Relaxed structures: P-3m1 SnS2(0001) on P21/c As2S3(010)

12 cells of SnS2(0001) on 3 of As2S3(010), with [1-210] along [101]; the film is strained by +4.4% and +0.6% in the plane and −2.1% along its normal. The learned potential PET-MAD placed the film on the substrate, for up to three pairs of terminations. DFT then relaxed up to 6 Å on each side of the interface, with the rest of the substrate held and the rest of the film rigid, and the same atoms of each slab alone.

The interface (48 As, 168 S and 48 Sn atoms), relaxed in r2SCAN+rVV10:
264
Lattice="-0.0884 11.4716 0 -12.7733 0 0 0 0 53.76" pbc="T T F"
S -12.666 9.723 6.657
S -8.408 9.723 6.657
S -4.15 9.723 6.657
S -12.615 4.653 6.752
S -8.357 4.653 6.752
S -4.099 4.653 6.752
As -11.175 11.314 7.334
As -6.918 11.314 7.334
As -2.66 11.314 7.334
As -11.111 3.079 7.434
As -6.853 3.079 7.434
As -2.595 3.079 7.434
S -10.304 7.175 7.657
S -6.046 7.175 7.657
S -1.788 7.175 7.657
S -12.395 1.438 8.379
S -8.138 1.438 8.379
S -3.88 1.438 8.379
As -9.024 8.818 8.636
As -4.766 8.818 8.636
As -0.508 8.818 8.636
As -9.003 5.612 8.694
As -4.746 5.612 8.694
As -0.488 5.612 8.694
S -10.543 10.385 9.282
S -6.286 10.385 9.282
S -2.028 10.385 9.282
S -10.49 4.006 9.408
S -6.232 4.006 9.408
S -1.974 4.006 9.408
S -10.749 7.484 11.465
S -6.491 7.484 11.465
S -2.233 7.484 11.465
S -10.694 1.14 11.645
S -6.436 1.14 11.645
S -2.178 1.14 11.645
As -12.223 5.888 12.195
As -7.965 5.888 12.195
As -3.707 5.888 12.195
As -12.203 2.692 12.319
As -7.945 2.692 12.319
As -3.688 2.692 12.319
S -8.847 10.07 12.462
S -4.589 10.07 12.462
S -0.331 10.07 12.462
S -10.932 4.334 13.298
S -6.674 4.334 13.298
S -2.416 4.334 13.298
As -10.119 8.428 13.441
As -5.861 8.428 13.441
As -1.603 8.428 13.441
As -10.05 0.152 13.565
As -5.792 0.152 13.565
As -1.534 0.152 13.565
S -8.609 6.875 14.115
S -4.351 6.875 14.115
S -0.093 6.875 14.115
S -8.576 1.748 14.295
S -4.318 1.748 14.295
S -0.06 1.748 14.295
S -12.802 9.724 16.27
S -8.544 9.724 16.27
S -4.286 9.724 16.27
S -12.768 4.596 16.45
S -8.511 4.596 16.45
S -4.253 4.596 16.45
As -11.328 11.32 17
As -7.07 11.32 17
As -2.812 11.32 17
As -11.259 3.043 17.124
As -7.001 3.043 17.124
As -2.743 3.043 17.124
S -10.446 7.137 17.267
S -6.188 7.137 17.267
S -1.93 7.137 17.267
S -12.53 1.402 18.103
S -8.273 1.402 18.103
S -4.015 1.402 18.103
As -9.174 8.779 18.246
As -4.916 8.779 18.246
As -0.658 8.779 18.246
As -9.154 5.584 18.37
As -4.897 5.584 18.37
As -0.639 5.584 18.37
S -10.684 10.332 18.92
S -6.426 10.332 18.92
S -2.168 10.332 18.92
S -10.628 3.988 19.1
S -6.371 3.988 19.1
S -2.113 3.988 19.1
S -6.636 7.535 21.076
S -6.575 1.092 21.183
S -10.956 7.546 21.195
S -10.918 1.07 21.324
S -2.384 7.537 21.293
S -2.329 1.074 21.411
As -8.105 5.912 21.747
As -8.086 2.668 21.775
As -12.38 2.692 21.924
As -3.855 2.67 21.935
As -12.385 5.886 21.857
As -3.878 5.909 21.895
S -9.033 10.069 22.241
S -4.722 10.059 22.205
S -0.486 10.064 22.419
S -6.821 4.321 22.77
S -11.063 4.323 22.878
S -2.63 4.323 22.975
As -6.067 8.437 23.092
As -6.011 0.173 23.173
As -10.263 8.392 23.195
As -10.188 0.236 23.295
As -1.745 8.371 23.314
As -1.688 0.236 23.415
S -8.724 6.797 23.731
S -8.657 1.842 23.804
S -0.235 6.745 23.848
S -4.638 6.826 23.82
S -4.599 1.794 23.888
S -0.194 1.868 23.951
S -6.396 0.345 26.789
S -6.434 4.159 26.784
S -9.665 6.066 26.846
S -3.199 6.061 26.839
S -6.454 7.986 26.784
S -9.672 9.901 26.805
S -3.268 9.902 26.81
S -0.008 0.317 26.871
S -9.646 2.246 26.863
S -3.158 2.261 26.855
S -12.8 4.168 26.863
S -0.068 8.014 26.871
Sn -8.522 0.338 28.248
Sn -5.331 2.259 28.222
Sn -5.363 6.064 28.212
Sn -8.582 7.983 28.234
Sn -5.399 9.898 28.223
Sn -2.134 0.332 28.291
Sn -11.733 2.257 28.311
Sn -8.544 4.16 28.263
Sn -2.148 4.165 28.297
Sn -11.758 6.066 28.303
Sn -2.197 7.989 28.28
Sn -11.792 9.897 28.302
S -10.632 0.322 29.712
S -4.28 0.338 29.672
S -7.452 2.244 29.671
S -1.075 2.244 29.738
S -10.656 4.163 29.727
S -4.306 4.163 29.679
S -7.482 6.08 29.663
S -1.108 6.082 29.729
S -10.689 7.992 29.705
S -4.341 7.98 29.668
S -7.522 9.894 29.657
S -1.168 9.893 29.729
S -6.392 0.334 32.656
S -0.006 0.334 32.656
S -9.6 2.246 32.656
S -3.214 2.246 32.656
S -6.422 4.158 32.656
S -0.035 4.158 32.656
S -9.63 6.07 32.656
S -3.243 6.07 32.656
S -6.451 7.981 32.656
S -0.065 7.981 32.656
S -9.659 9.893 32.656
S -3.273 9.893 32.656
Sn -8.518 0.332 34.088
Sn -2.131 0.332 34.088
Sn -11.726 2.244 34.088
Sn -5.339 2.244 34.088
Sn -8.547 4.156 34.088
Sn -2.161 4.156 34.088
Sn -11.755 6.068 34.088
Sn -5.369 6.068 34.088
Sn -8.577 7.98 34.088
Sn -2.19 7.98 34.088
Sn -11.785 9.892 34.088
Sn -5.398 9.892 34.088
S -10.643 0.33 35.52
S -4.256 0.33 35.52
S -7.465 2.242 35.52
S -1.078 2.242 35.52
S -10.673 4.154 35.52
S -4.286 4.154 35.52
S -7.494 6.066 35.52
S -1.107 6.066 35.52
S -10.702 7.978 35.52
S -4.315 7.978 35.52
S -7.524 9.89 35.52
S -1.137 9.89 35.52
S -6.392 0.334 38.462
S -0.006 0.334 38.462
S -9.6 2.246 38.462
S -3.214 2.246 38.462
S -6.422 4.158 38.462
S -0.035 4.158 38.462
S -9.63 6.07 38.462
S -3.243 6.07 38.462
S -6.451 7.981 38.462
S -0.065 7.981 38.462
S -9.659 9.893 38.462
S -3.273 9.893 38.462
Sn -8.518 0.332 39.894
Sn -2.131 0.332 39.894
Sn -11.726 2.244 39.894
Sn -5.339 2.244 39.894
Sn -8.547 4.156 39.894
Sn -2.161 4.156 39.894
Sn -11.755 6.068 39.894
Sn -5.369 6.068 39.894
Sn -8.577 7.98 39.894
Sn -2.19 7.98 39.894
Sn -11.785 9.892 39.894
Sn -5.398 9.892 39.894
S -10.643 0.33 41.326
S -4.256 0.33 41.326
S -7.465 2.242 41.326
S -1.078 2.242 41.326
S -10.673 4.154 41.326
S -4.286 4.154 41.326
S -7.494 6.066 41.326
S -1.107 6.066 41.326
S -10.702 7.978 41.326
S -4.315 7.978 41.326
S -7.524 9.89 41.326
S -1.137 9.89 41.326
S -6.404 0.336 44.272
S -0.018 0.336 44.272
S -9.612 2.247 44.272
S -3.226 2.247 44.272
S -6.434 4.159 44.272
S -0.047 4.159 44.272
S -9.642 6.071 44.272
S -3.255 6.071 44.272
S -6.463 7.983 44.272
S -0.076 7.983 44.272
S -9.671 9.895 44.272
S -3.284 9.895 44.272
Sn -8.528 0.334 45.704
Sn -2.142 0.334 45.704
Sn -11.736 2.246 45.704
Sn -5.35 2.246 45.704
Sn -8.558 4.158 45.704
Sn -2.171 4.158 45.704
Sn -11.766 6.07 45.704
Sn -5.379 6.07 45.704
Sn -8.587 7.982 45.704
Sn -2.201 7.982 45.704
Sn -11.795 9.894 45.704
Sn -5.409 9.894 45.704
S -10.654 0.332 47.136
S -4.268 0.332 47.136
S -7.476 2.244 47.136
S -1.089 2.244 47.136
S -10.684 4.156 47.136
S -4.297 4.156 47.136
S -7.505 6.068 47.136
S -1.118 6.068 47.136
S -10.713 7.98 47.136
S -4.327 7.98 47.136
S -7.535 9.892 47.136
S -1.148 9.892 47.136

The strained slab of P-3m1 SnS2(0001) alone (96 S and 48 Sn atoms), relaxed in r2SCAN+rVV10:
144
Lattice="-0.0884 11.4716 0 -12.7733 0 0 0 0 33.6" pbc="T T F"
S -6.402 0.324 6.657
S -0.016 0.324 6.657
S -9.61 2.236 6.657
S -3.224 2.236 6.657
S -6.432 4.148 6.657
S -0.045 4.148 6.657
S -9.64 6.06 6.657
S -3.253 6.06 6.657
S -6.461 7.972 6.657
S -0.074 7.972 6.657
S -9.669 9.884 6.657
S -3.283 9.884 6.657
Sn -8.528 0.322 8.089
Sn -2.141 0.322 8.089
Sn -11.736 2.234 8.089
Sn -5.349 2.234 8.089
Sn -8.557 4.146 8.089
Sn -2.171 4.146 8.089
Sn -11.765 6.058 8.089
Sn -5.379 6.058 8.089
Sn -8.587 7.97 8.089
Sn -2.2 7.97 8.089
Sn -11.795 9.882 8.089
Sn -5.408 9.882 8.089
S -10.653 0.321 9.521
S -4.266 0.321 9.521
S -7.475 2.232 9.521
S -1.088 2.232 9.521
S -10.683 4.144 9.521
S -4.296 4.144 9.521
S -7.504 6.056 9.521
S -1.117 6.056 9.521
S -10.712 7.968 9.521
S -4.325 7.968 9.521
S -7.534 9.88 9.521
S -1.147 9.88 9.521
S -6.402 0.324 12.463
S -0.016 0.324 12.463
S -9.61 2.236 12.463
S -3.224 2.236 12.463
S -6.432 4.148 12.463
S -0.045 4.148 12.463
S -9.64 6.06 12.463
S -3.253 6.06 12.463
S -6.461 7.972 12.463
S -0.074 7.972 12.463
S -9.669 9.884 12.463
S -3.283 9.884 12.463
Sn -8.528 0.322 13.895
Sn -2.141 0.322 13.895
Sn -11.736 2.234 13.895
Sn -5.349 2.234 13.895
Sn -8.557 4.146 13.895
Sn -2.171 4.146 13.895
Sn -11.765 6.058 13.895
Sn -5.379 6.058 13.895
Sn -8.587 7.97 13.895
Sn -2.2 7.97 13.895
Sn -11.795 9.882 13.895
Sn -5.408 9.882 13.895
S -10.653 0.321 15.326
S -4.266 0.321 15.326
S -7.475 2.232 15.326
S -1.088 2.232 15.326
S -10.683 4.144 15.326
S -4.296 4.144 15.326
S -7.504 6.056 15.326
S -1.117 6.056 15.326
S -10.712 7.968 15.326
S -4.325 7.968 15.326
S -7.534 9.88 15.326
S -1.147 9.88 15.326
S -6.402 0.324 18.269
S -0.016 0.324 18.269
S -9.61 2.236 18.269
S -3.224 2.236 18.269
S -6.432 4.148 18.269
S -0.045 4.148 18.269
S -9.64 6.06 18.269
S -3.253 6.06 18.269
S -6.461 7.972 18.269
S -0.074 7.972 18.269
S -9.669 9.884 18.269
S -3.283 9.884 18.269
Sn -8.528 0.322 19.7
Sn -2.141 0.322 19.7
Sn -11.736 2.234 19.7
Sn -5.349 2.234 19.7
Sn -8.557 4.146 19.7
Sn -2.171 4.146 19.7
Sn -11.765 6.058 19.7
Sn -5.379 6.058 19.7
Sn -8.587 7.97 19.7
Sn -2.2 7.97 19.7
Sn -11.795 9.882 19.7
Sn -5.408 9.882 19.7
S -10.653 0.321 21.132
S -4.266 0.321 21.132
S -7.475 2.232 21.132
S -1.088 2.232 21.132
S -10.683 4.144 21.132
S -4.296 4.144 21.132
S -7.504 6.056 21.132
S -1.117 6.056 21.132
S -10.712 7.968 21.132
S -4.325 7.968 21.132
S -7.534 9.88 21.132
S -1.147 9.88 21.132
S -6.414 0.326 24.079
S -0.027 0.326 24.079
S -9.622 2.238 24.079
S -3.236 2.238 24.079
S -6.444 4.15 24.079
S -0.057 4.15 24.079
S -9.652 6.062 24.079
S -3.265 6.062 24.079
S -6.473 7.974 24.079
S -0.086 7.974 24.079
S -9.681 9.885 24.079
S -3.295 9.885 24.079
Sn -8.538 0.325 25.511
Sn -2.152 0.325 25.511
Sn -11.746 2.236 25.511
Sn -5.36 2.236 25.511
Sn -8.568 4.148 25.511
Sn -2.181 4.148 25.511
Sn -11.776 6.06 25.511
Sn -5.389 6.06 25.511
Sn -8.597 7.972 25.511
Sn -2.211 7.972 25.511
Sn -11.805 9.884 25.511
Sn -5.419 9.884 25.511
S -10.664 0.323 26.943
S -4.277 0.323 26.943
S -7.486 2.235 26.943
S -1.099 2.235 26.943
S -10.694 4.146 26.943
S -4.307 4.146 26.943
S -7.515 6.059 26.943
S -1.128 6.059 26.943
S -10.723 7.97 26.943
S -4.337 7.97 26.943
S -7.545 9.882 26.943
S -1.158 9.882 26.943
